Relaxed structures from a DFT study of the aqueous cleavage of the Si-N bond of Si(NHSiH3)2(OH)-NHSiH3 (a cluster model of silicon nitride) by HF with H3PO4; 3 further explicit waters, its parts already together

They can include metastable forms and fragments. Learned potentials proposed many of the starting structures.

The reactants' complex (1 F, 23 H, 3 N, 8 O, 1 P and 4 Si atoms, singlet), relaxed in B3LYP-D4 in a continuum of water:
40
pbc="F F F"
O -0.177 0.656 1.442
Si -1.117 -0.316 0.527
N -2.464 0.403 -0.207
Si -4.137 0.211 0.24
N -1.529 -1.642 1.494
Si -1.119 -1.906 3.166
N -0.071 -0.864 -0.852
Si -0.873 -1.703 -2.249
F -0.391 3.221 1.074
O 3.412 1.677 -0.532
P 2.815 1.203 -1.937
O 3.439 2.027 -3.009
O 3.292 -0.313 -2.124
O 1.292 1.211 -1.852
O 2.463 -1.88 -0.091
O -0.209 3.226 -1.279
O 2.521 0.263 1.564
H -0.266 1.643 1.359
H -2.287 1.099 -0.935
H -4.572 -1.198 0.075
H -4.93 1.085 -0.654
H -4.377 0.597 1.653
H -2.034 -2.41 1.047
H -1.741 -3.19 3.566
H 0.349 -1.987 3.366
H -1.637 -0.812 4.023
H 0.713 -1.451 -0.489
H 0.194 -2.439 -2.954
H -1.47 -0.651 -3.09
H -1.89 -2.614 -1.688
H 0.421 2.469 -1.536
H 3.073 1.18 0.266
H 0.458 -0.015 -1.247
H 2.998 -0.943 -1.408
H 2.611 -1.263 0.665
H 2.888 -2.719 0.137
H 0.19 4.045 -1.615
H -0.299 3.263 -0.007
H 1.551 0.421 1.653
H 2.91 0.418 2.438

The products' complex (1 F, 23 H, 3 N, 8 O, 1 P and 4 Si atoms, singlet), relaxed in B3LYP-D4 in a continuum of water:
40
pbc="F F F"
O 0.108 1.059 -1.426
Si 1.063 0.368 -2.563
N 1.941 -1.016 -2.111
Si 1.401 -2.665 -1.999
N 0.011 0.063 -3.858
Si -1.602 0.658 -4.131
N 2.511 -0.357 1.26
Si 3.079 -0.469 2.986
F 2.202 1.475 -2.898
O -0.805 0.619 2.137
P -1.181 -0.766 1.408
O -2.319 -1.446 2.111
O -1.738 -0.33 -0.029
O 0.11 -1.527 1.272
O 1.107 2.081 0.796
O -2.878 2.141 2.673
O -4.538 -0.005 2.6
H 0.522 1.533 -0.65
H 2.924 -0.858 -1.88
H 1.987 -3.303 -0.796
H -0.076 -2.666 -1.918
H 1.808 -3.467 -3.184
H 0.364 -0.566 -4.581
H -2.581 0.077 -3.178
H -1.986 0.275 -5.51
H -1.656 2.134 -3.99
H 2.328 0.624 0.973
H 2.027 0.184 3.785
H 3.206 -1.909 3.276
H 4.371 0.239 3.061
H 0.41 1.708 1.387
H -1.596 1.22 2.331
H -4.885 -0.264 3.467
H -1.076 0.157 -0.587
H 1.148 3.032 0.977
H 3.163 -0.769 0.581
H -3.593 1.451 2.666
H -3.09 2.738 1.939
H 1.566 -0.852 1.166
H -3.757 -0.601 2.44

An intermediate (1 F, 23 H, 3 N, 8 O, 1 P and 4 Si atoms, singlet), relaxed in B3LYP-D4 in a continuum of water:
40
pbc="F F F"
O 0.368 1.552 -1.836
Si 0.935 0.06 -1.322
N 1.332 0.987 0.371
Si 2.304 2.512 0.246
N -0.331 -0.952 -0.45
Si -0.897 -2.497 -1.213
N 2.519 -0.577 -1.412
Si 3.216 -1.464 -2.736
F 0.508 -0.668 -2.807
O -1.206 1.868 1.569
P -2.377 1.981 0.464
O -2.583 0.598 -0.125
O -1.673 2.926 -0.617
O -3.573 2.69 1.001
O -3.452 -1.274 1.635
O 0.673 -1.416 2.157
O -1.55 -0.199 3.206
H 0.102 1.584 -2.768
H 0.441 1.251 0.835
H 3.066 2.638 1.507
H 1.352 3.625 0.091
H 3.219 2.394 -0.904
H 0.008 -1.171 0.519
H -1.812 -2.161 -2.317
H -1.614 -3.214 -0.138
H 0.283 -3.263 -1.649
H 3.163 -0.417 -0.639
H 3.19 -0.696 -4.005
H 2.552 -2.768 -2.972
H 4.632 -1.716 -2.366
H -4.374 -1.103 1.877
H -1.352 1.141 2.243
H -2.324 -0.651 2.771
H -0.917 2.488 -1.084
H -3.236 -0.6 0.939
H -1.192 -0.348 -0.297
H -0.086 -1.047 2.668
H 0.709 -2.355 2.393
H 1.765 0.326 1.031
H -1.791 -0.063 4.134

An intermediate (1 F, 23 H, 3 N, 8 O, 1 P and 4 Si atoms, singlet), relaxed in B3LYP-D4 in a continuum of water:
40
pbc="F F F"
O -2.052 -2.413 0.353
Si -0.688 -1.636 -0.19
N 0.858 -1.576 0.528
Si 2.249 -2.511 0.088
N -0.935 -0.622 -1.72
Si -1.392 -1.47 -3.255
N -1.301 -0.11 0.905
Si -1.614 -0.44 2.659
F -0.23 -2.948 -1.194
O 2.692 1.345 0.096
P 1.56 1.798 -0.916
O 1.369 0.807 -2.031
O 2.268 3.122 -1.499
O 0.301 2.158 -0.156
O 1.689 0.642 2.433
O -2.147 2.004 -1.341
O 0.377 3.01 2.403
H -2.166 -3.322 0.036
H 1.056 -0.859 1.228
H 3.365 -2.036 0.945
H 2.644 -2.332 -1.332
H 2.068 -3.965 0.329
H -1.576 0.186 -1.582
H -1.924 -0.407 -4.135
H -0.18 -2.069 -3.839
H -2.439 -2.462 -2.952
H -0.647 0.683 0.765
H -3.026 -0.857 2.76
H -1.393 0.819 3.399
H -0.7 -1.499 3.119
H -0.006 -0.122 -1.886
H 2.359 1.052 1
H 0.291 2.797 1.438
H 1.877 3.432 -2.332
H 1.217 1.489 2.636
H 2.306 0.488 3.164
H -1.251 2.202 -0.972
H -2.187 0.229 0.511
H -0.526 2.968 2.753
H -2.163 2.426 -2.213

An intermediate (1 F, 23 H, 3 N, 8 O, 1 P and 4 Si atoms, singlet), relaxed in B3LYP-D4 in a continuum of water:
40
pbc="F F F"
O -0.453 -0.774 1.449
Si 0.299 0.735 1.299
N -0.088 1.683 -0.094
Si -1.435 2.754 -0.236
N 1.463 1.173 2.5
Si 1.167 2.151 3.895
N 1.735 -0.238 0.247
Si 3.208 0.609 -0.347
F -0.951 1.52 2.194
O -1.49 -0.897 -1.834
P -1.631 -2.396 -1.375
O -3.049 -2.447 -0.701
O -1.52 -3.402 -2.462
O -0.53 -2.654 -0.284
O 0.922 -2.971 -3.752
O 0.951 -0.485 -2.645
O -3.246 -0.763 1.334
H -0.453 -1.921 0.425
H 0.376 1.485 -0.977
H -1.347 3.933 0.661
H -2.749 2.099 0.016
H -1.444 3.248 -1.64
H 2.412 0.813 2.439
H 0.666 3.508 3.557
H 0.21 1.548 4.86
H 2.471 2.304 4.593
H 2.01 -1.054 0.809
H 4.006 0.979 0.84
H 3.968 -0.319 -1.211
H 2.773 1.8 -1.098
H -3.51 0.128 1.047
H -0.563 -0.648 -2.162
H -3.179 -1.815 0.073
H 0.816 -3.015 -4.714
H -1.412 -0.717 1.651
H 0.041 -3.215 -3.383
H 1.091 0.229 -3.286
H 1.271 -0.632 -0.585
H -3.865 -0.999 2.043
H 1.059 -1.335 -3.146

An intermediate (1 F, 23 H, 3 N, 8 O, 1 P and 4 Si atoms, singlet), relaxed in B3LYP-D4 in a continuum of water:
40
pbc="F F F"
O 0.439 0.715 -1.731
Si 1.24 -0.479 -0.838
N 1.453 0.92 0.575
Si 2.478 2.37 0.24
N 0.245 -1.444 0.232
Si 0.167 -3.187 0.134
N 2.955 -0.663 -0.939
Si 3.824 -1.601 -2.107
F 1.019 -1.619 -2.11
O -1.199 2.009 1.191
P -1.986 2.705 0.017
O -3.084 1.683 -0.463
O -0.895 2.854 -1.108
O -2.597 4.014 0.333
O -2.434 -0.83 -0.475
O -3.455 -1.377 2.028
O -2.486 0.909 3.092
H 0.146 0.414 -2.605
H 0.504 1.237 0.846
H 3.868 1.98 0.551
H 2.024 3.456 1.135
H 2.329 2.753 -1.174
H 0.149 -1.11 1.192
H -0.75 -3.63 -0.943
H -0.365 -3.665 1.434
H 1.494 -3.812 -0.093
H 3.544 -0.265 -0.21
H 3.544 -1.171 -3.5
H 3.564 -3.061 -2.024
H 5.27 -1.383 -1.837
H -2.803 0.71 -0.504
H -1.749 1.589 1.956
H -2.903 0.075 2.741
H -0.399 2.011 -1.365
H -2.654 -1.31 -1.288
H -1.471 -1.008 -0.297
H -3.194 -1.264 1.084
H -4.422 -1.442 2.019
H 1.816 0.454 1.417
H -3.222 1.461 3.398

An intermediate (1 F, 23 H, 3 N, 8 O, 1 P and 4 Si atoms, singlet), relaxed in B3LYP-D4 in a continuum of water:
40
pbc="F F F"
O 1.685 -0.748 0.773
Si 0.982 0.698 0.371
N 1.018 1.316 -1.239
Si -0.119 1.037 -2.513
N 2.839 1.477 0.715
Si 4.176 0.472 0.034
N 0.337 1.647 1.695
Si -1.231 2.418 1.659
F -4.328 -0.133 -1.818
O -3.102 -0.61 0.195
P -1.689 -1.117 0.275
O -1.388 -1.84 1.626
O -1.442 -2.265 -0.775
O -0.675 0.013 0.045
O 1.223 -3.029 -0.649
O -0.194 -0.526 3.484
O -2.797 -2.119 -2.966
H 1.449 -1.576 0.29
H 1.792 1.918 -1.508
H -0.27 -0.398 -2.853
H -1.473 1.587 -2.253
H 0.428 1.732 -3.71
H 2.892 2.452 0.399
H 3.733 -0.147 -1.227
H 5.307 1.391 -0.236
H 4.571 -0.519 1.051
H 1.014 2.228 2.19
H -2.297 1.517 2.155
H -1.149 3.589 2.567
H -1.611 2.89 0.305
H -3.456 -1.424 -2.756
H -3.804 -0.313 -0.961
H -0.95 -1.311 2.386
H 2.976 1.529 1.732
H 1.316 -3.823 -0.102
H 0.258 -2.934 -0.796
H 0.055 0.299 2.992
H -0.792 -0.236 4.19
H -1.971 -2.216 -1.649
H -3.315 -2.925 -3.118

An intermediate (1 F, 23 H, 3 N, 8 O, 1 P and 4 Si atoms, singlet), relaxed in B3LYP-D4 in a continuum of water:
40
pbc="F F F"
O 0.458 -1.126 0.388
Si 0.83 0.451 0.046
N 2.317 1.11 -0.486
Si 2.791 1.345 -2.144
N -0.505 1.658 0.534
Si -0.629 3.207 -0.428
N 1.491 0.528 1.96
Si 2.971 -0.433 2.381
F -2.865 0.515 0.024
O 0.202 0.446 -1.582
P -0.671 -0.501 -2.509
O -0.241 -0.388 -3.933
O -0.633 -1.889 -1.879
O -2.154 0.086 -2.409
O -3.182 -1.676 1.033
O -2.801 -3.141 -1.028
O -1.052 -1.937 2.479
H -2.385 -1.823 1.653
H 0.717 0.216 2.561
H 4.182 1.866 -2.089
H 2.802 0.082 -2.917
H 1.96 2.338 -2.865
H -0.48 1.902 1.532
H -1.325 2.902 -1.687
H -1.418 4.121 0.422
H 0.737 3.713 -0.638
H 1.652 1.507 2.234
H 2.968 -0.631 3.846
H 4.123 0.388 1.959
H 2.92 -1.717 1.664
H -1.438 1.166 0.408
H -0.402 -1.712 1.766
H -2.553 -4.058 -0.834
H 0.052 -1.6 -0.393
H -3.058 -2.324 0.241
H -3.068 -0.716 0.625
H -1.979 -2.708 -1.402
H 2.997 1.454 0.189
H -0.846 -2.846 2.748
H -2.484 0.227 -1.472

An intermediate (1 F, 23 H, 3 N, 8 O, 1 P and 4 Si atoms, singlet), relaxed in B3LYP-D4 in a continuum of water:
40
pbc="F F F"
O -0.054 -1.614 1.766
Si 0.632 -0.867 0.329
N 1.306 -0.111 -1.137
Si 2.867 -0.313 -1.801
N 1.31 0.6 1.47
Si 1.048 0.495 3.245
N -0.069 -2.398 -0.73
Si -1.571 -2.13 -1.688
F 2.089 -1.728 0.577
O -0.937 -0.063 0.105
P -1.711 1.255 0.297
O -0.824 2.405 0.663
O -2.83 0.989 1.361
O -2.534 1.52 -1.019
O -2.573 -1.3 2.469
O 0.744 3.394 -1.351
O -1.007 2.155 -3.027
H 0.477 -2.339 2.124
H 0.687 -2.688 -1.361
H 3.168 -1.713 -2.22
H 2.97 0.544 -3.015
H 3.973 0.086 -0.882
H 0.87 1.47 1.127
H 1.721 1.681 3.833
H -0.395 0.574 3.527
H 1.689 -0.724 3.772
H -0.207 -3.196 -0.099
H -2.711 -2.021 -0.762
H -1.743 -3.334 -2.538
H -1.391 -0.949 -2.548
H 2.308 0.704 1.26
H -0.616 1.356 -3.413
H 0.236 3.059 -0.57
H -2.767 0.078 1.838
H -2.613 -1.239 3.435
H -1.61 -1.48 2.249
H 1.603 2.948 -1.297
H 0.702 0.542 -1.628
H -0.27 2.6 -2.532
H -1.964 1.755 -1.828

An intermediate (1 F, 23 H, 3 N, 8 O, 1 P and 4 Si atoms, singlet), relaxed in B3LYP-D4 in a continuum of water:
40
pbc="F F F"
O 0.758 1.659 -0.998
Si 0.378 -0.003 -0.562
N 1.165 0.274 1.214
Si 1.979 1.865 1.496
N -0.275 -1.751 0.076
Si 0.904 -3.106 0.177
N 1.894 -0.728 -1.186
Si 2.217 -1.121 -2.83
F -0.407 -0.339 -2.06
O -2.431 2.275 1.562
P -2.089 1.831 0.18
O -1.163 0.599 0.14
O -1.374 2.955 -0.672
O -3.426 1.475 -0.578
O -2.892 0.361 -2.884
O -0.88 0.875 3.298
O -1.493 -1.726 2.72
H 1.434 1.749 -1.683
H 0.429 0.212 1.936
H 2.54 1.771 2.866
H 0.978 2.941 1.449
H 3.082 2.025 0.533
H -0.757 -1.662 0.995
H 1.263 -3.595 -1.164
H 0.195 -4.188 0.907
H 2.061 -2.673 0.983
H 2.743 -0.581 -0.642
H 2.063 0.025 -3.773
H 1.353 -2.214 -3.344
H 3.631 -1.576 -2.919
H -1.473 1.458 2.76
H -1.356 -0.794 3.016
H -1.966 0.094 -2.692
H -0.444 2.615 -0.934
H -2.83 0.993 -3.617
H -1.03 -2.01 -0.571
H -0.873 1.241 4.194
H -3.28 1.081 -1.499
H 1.825 -0.478 1.443
H -2.455 -1.83 2.659

An intermediate (1 F, 23 H, 3 N, 8 O, 1 P and 4 Si atoms, singlet), relaxed in B3LYP-D4 in a continuum of water:
40
pbc="F F F"
O -0.411 -1.604 1.312
Si 0.387 -0.625 0.128
N 1.292 0.472 -1.237
Si 2.901 -0.038 -1.865
N 1.086 0.585 1.481
Si 1.002 0.076 3.21
N -0.218 -1.771 -1.334
Si -1.593 -2.887 -0.963
F 1.811 -1.543 0.242
O -1.045 0.291 -0.086
P -1.712 1.707 0.041
O -0.804 2.609 0.855
O -3.056 1.402 0.849
O -2.094 2.214 -1.324
O -2.781 -0.773 2.333
O 1.434 3.323 -0.513
O -0.973 0.483 -3.105
H 0.081 -2.373 1.63
H -0.506 -1.165 -2.122
H 2.785 -1.406 -2.405
H 3.25 0.907 -2.949
H 3.881 0.063 -0.767
H 0.546 1.474 1.385
H 1.827 1.055 3.955
H -0.4 0.156 3.651
H 1.579 -1.273 3.349
H 0.568 -2.327 -1.694
H -1.103 -3.957 -0.076
H -1.99 -3.467 -2.268
H -2.71 -2.115 -0.399
H 2.058 0.835 1.266
H 0.626 0.559 -2.03
H 0.605 3.197 0.013
H -2.976 0.615 1.472
H -2.626 -0.571 3.268
H -1.916 -1.128 2
H 2.123 3.501 0.145
H 1.381 1.459 -0.917
H -0.867 0.878 -3.982
H -1.439 1.162 -2.549
